Relaxed crystal structures

HfSi3 (I4/mmm), relaxed in r2SCAN:
{"group": "I4/mmm", "cell": {"a": 3.693, "c": 20.489}, "sites": [["Hf", "4e", 0, 0, 0.0957], ["Si", "4c", 0, 0.5, 0], ["Si", "8g", 0, 0.5, 0.1928]]}

HfSi3 (Cmcm), relaxed in r2SCAN:
{"group": "Cmcm", "cell": {"a": 3.726, "b": 39.82, "c": 3.695}, "sites": [["Si", "4c", 0, 0.0177, 0.25], ["Si", "4c", 0.5, 0.0552, 0.25], ["Si", "4c", 0.5, 0.0958, 0.75], ["Si", "4c", 0, 0.1003, 0.25], ["Hf", "4c", 0, 0.1496, 0.75], ["Si", "4c", 0.5, 0.169, 0.25], ["Si", "4c", 0.5, 0.2086, 0.75], ["Hf", "4c", 0, 0.2236, 0.25]]}

Hf2Si3 (Pmmn), relaxed in r2SCAN:
{"group": "Pmmn", "origin": 2, "cell": {"a": 3.684, "b": 3.662, "c": 12.223}, "sites": [["Si", "2a", 0.25, 0.25, 0.0005], ["Hf", "2b", 0.25, 0.75, 0.1722], ["Si", "2b", 0.75, 0.25, 0.2361], ["Si", "2a", 0.75, 0.75, 0.3628], ["Hf", "2a", 0.25, 0.25, 0.415]]}

HfSi3 (Pmma), relaxed in r2SCAN:
{"group": "Pmma", "cell": {"a": 3.746, "b": 3.798, "c": 20.787}, "sites": [["Si", "2e", 0.25, 0, 0.0333], ["Si", "2f", 0.25, 0.5, 0.099], ["Si", "2f", 0.75, 0.5, 0.1655], ["Si", "2e", 0.75, 0, 0.2307], ["Si", "2e", 0.25, 0, 0.3021], ["Hf", "2f", 0.75, 0.5, 0.3362], ["Hf", "2e", 0.25, 0, 0.432], ["Si", "2f", 0.75, 0.5, 0.4633]]}

HfSi3 (Pmma), relaxed in r2SCAN:
{"group": "Pmma", "cell": {"a": 3.611, "b": 3.699, "c": 20.806}, "sites": [["Si", "2e", 0.25, 0, 0.0343], ["Si", "2f", 0.25, 0.5, 0.103], ["Si", "2f", 0.75, 0.5, 0.1758], ["Hf", "2e", 0.25, 0, 0.2244], ["Si", "2e", 0.75, 0, 0.3251], ["Si", "2f", 0.25, 0.5, 0.3233], ["Hf", "2f", 0.75, 0.5, 0.4263], ["Si", "2e", 0.25, 0, 0.4624]]}

HfSi3 (Cmcm), relaxed in r2SCAN:
{"group": "Cmcm", "cell": {"a": 3.69, "b": 41.065, "c": 3.663}, "sites": [["Si", "4c", 0, 0.017, 0.25], ["Si", "4c", 0.5, 0.052, 0.25], ["Si", "4c", 0.5, 0.0875, 0.75], ["Hf", "4c", 0, 0.1255, 0.25], ["Si", "4c", 0.5, 0.1444, 0.75], ["Si", "4c", 0, 0.1805, 0.75], ["Hf", "4c", 0.5, 0.1989, 0.25], ["Si", "4c", 0, 0.2498, 0.25]]}

HfSi3 (I4/mmm), relaxed in r2SCAN:
{"group": "I4/mmm", "cell": {"a": 3.753, "c": 8.79}, "sites": [["Hf", "2a", 0, 0, 0], ["Si", "2b", 0, 0, 0.5], ["Si", "4d", 0, 0.5, 0.25]]}

HfSi3 (Pmma), relaxed in r2SCAN:
{"group": "Pmma", "cell": {"a": 3.667, "b": 3.699, "c": 101.107}, "sites": [["Si", "2e", 0.25, 0, 0.007], ["Si", "2f", 0.25, 0.5, 0.0208], ["Si", "2f", 0.75, 0.5, 0.0347], ["Si", "2e", 0.75, 0, 0.0486], ["Si", "2e", 0.25, 0, 0.0625], ["Si", "2f", 0.25, 0.5, 0.0764], ["Si", "2f", 0.75, 0.5, 0.0903], ["Si", "2e", 0.75, 0, 0.1042], ["Si", "2e", 0.25, 0, 0.1181], ["Si", "2f", 0.25, 0.5, 0.1322], ["Si", "2f", 0.75, 0.5, 0.1471], ["Hf", "2e", 0.25, 0, 0.157], ["Si", "2e", 0.75, 0, 0.1775], ["Si", "2f", 0.25, 0.5, 0.1772], ["Hf", "2f", 0.75, 0.5, 0.1983], ["Si", "2e", 0.25, 0, 0.2055], ["Si", "2e", 0.75, 0, 0.2209], ["Hf", "2f", 0.25, 0.5, 0.2285], ["Si", "2e", 0.25, 0, 0.2492], ["Si", "2f", 0.75, 0.5, 0.2492], ["Hf", "2e", 0.75, 0, 0.27], ["Si", "2f", 0.25, 0.5, 0.2774], ["Si", "2f", 0.75, 0.5, 0.2927], ["Hf", "2e", 0.25, 0, 0.3002], ["Si", "2e", 0.75, 0, 0.3209], ["Si", "2f", 0.25, 0.5, 0.3208], ["Hf", "2f", 0.75, 0.5, 0.3416], ["Si", "2e", 0.25, 0, 0.349], ["Si", "2e", 0.75, 0, 0.3644], ["Hf", "2f", 0.25, 0.5, 0.3718], ["Si", "2e", 0.25, 0, 0.3925], ["Si", "2f", 0.75, 0.5, 0.3926], ["Hf", "2e", 0.75, 0, 0.4133], ["Si", "2f", 0.25, 0.5, 0.4207], ["Si", "2f", 0.75, 0.5, 0.436], ["Hf", "2e", 0.25, 0, 0.4434], ["Si", "2e", 0.75, 0, 0.4642], ["Si", "2f", 0.25, 0.5, 0.4641], ["Hf", "2f", 0.75, 0.5, 0.4849], ["Si", "2e", 0.25, 0, 0.4923]]}

HfSi3 (Pmma), relaxed in r2SCAN:
{"group": "Pmma", "cell": {"a": 3.735, "b": 3.754, "c": 103.933}, "sites": [["Si", "2e", 0.25, 0, 0.0067], ["Si", "2f", 0.25, 0.5, 0.02], ["Si", "2f", 0.75, 0.5, 0.0334], ["Si", "2e", 0.75, 0, 0.0467], ["Si", "2e", 0.25, 0, 0.0601], ["Si", "2f", 0.25, 0.5, 0.0734], ["Si", "2f", 0.75, 0.5, 0.0868], ["Si", "2e", 0.75, 0, 0.1002], ["Si", "2e", 0.25, 0, 0.1135], ["Si", "2f", 0.25, 0.5, 0.1269], ["Si", "2f", 0.75, 0.5, 0.1403], ["Si", "2e", 0.75, 0, 0.1536], ["Si", "2e", 0.25, 0, 0.167], ["Si", "2f", 0.25, 0.5, 0.1803], ["Si", "2f", 0.75, 0.5, 0.1937], ["Si", "2e", 0.75, 0, 0.2071], ["Si", "2e", 0.25, 0, 0.2204], ["Si", "2f", 0.25, 0.5, 0.2339], ["Si", "2f", 0.75, 0.5, 0.2483], ["Hf", "2e", 0.25, 0, 0.2575], ["Si", "2e", 0.75, 0, 0.2774], ["Si", "2f", 0.25, 0.5, 0.2773], ["Hf", "2f", 0.75, 0.5, 0.2975], ["Si", "2e", 0.25, 0, 0.3048], ["Si", "2e", 0.75, 0, 0.3196], ["Hf", "2f", 0.25, 0.5, 0.3257], ["Hf", "2e", 0.75, 0, 0.3456], ["Si", "2f", 0.25, 0.5, 0.3517], ["Si", "2f", 0.75, 0.5, 0.3666], ["Hf", "2e", 0.25, 0, 0.3727], ["Hf", "2f", 0.75, 0.5, 0.3925], ["Si", "2e", 0.25, 0, 0.3986], ["Si", "2e", 0.75, 0, 0.4135], ["Hf", "2f", 0.25, 0.5, 0.4197], ["Hf", "2e", 0.75, 0, 0.4394], ["Si", "2f", 0.25, 0.5, 0.4456], ["Si", "2f", 0.75, 0.5, 0.4605], ["Hf", "2e", 0.25, 0, 0.4667], ["Hf", "2f", 0.75, 0.5, 0.4864], ["Si", "2e", 0.25, 0, 0.4925]]}

HfSi3 (Pmma), relaxed in r2SCAN:
{"group": "Pmma", "cell": {"a": 3.712, "b": 3.746, "c": 62.37}, "sites": [["Hf", "2e", 0.25, 0, 0.0228], ["Hf", "2e", 0.25, 0, 0.1813], ["Hf", "2e", 0.25, 0, 0.8659], ["Hf", "2f", 0.25, 0.5, 0.101], ["Hf", "2f", 0.25, 0.5, 0.7519], ["Hf", "2f", 0.25, 0.5, 0.9443], ["Si", "2e", 0.25, 0, 0.0659], ["Si", "2e", 0.25, 0, 0.2636], ["Si", "2e", 0.25, 0, 0.3548], ["Si", "2e", 0.25, 0, 0.4441], ["Si", "2e", 0.25, 0, 0.5334], ["Si", "2e", 0.25, 0, 0.6227], ["Si", "2e", 0.25, 0, 0.7123], ["Si", "2e", 0.25, 0, 0.7849], ["Si", "2e", 0.25, 0, 0.9092], ["Si", "2f", 0.25, 0.5, 0.1443], ["Si", "2f", 0.25, 0.5, 0.2149], ["Si", "2f", 0.25, 0.5, 0.3325], ["Si", "2f", 0.25, 0.5, 0.4219], ["Si", "2f", 0.25, 0.5, 0.5112], ["Si", "2f", 0.25, 0.5, 0.6005], ["Si", "2f", 0.25, 0.5, 0.6899], ["Si", "2f", 0.25, 0.5, 0.831], ["Si", "2f", 0.25, 0.5, 0.9875]]}
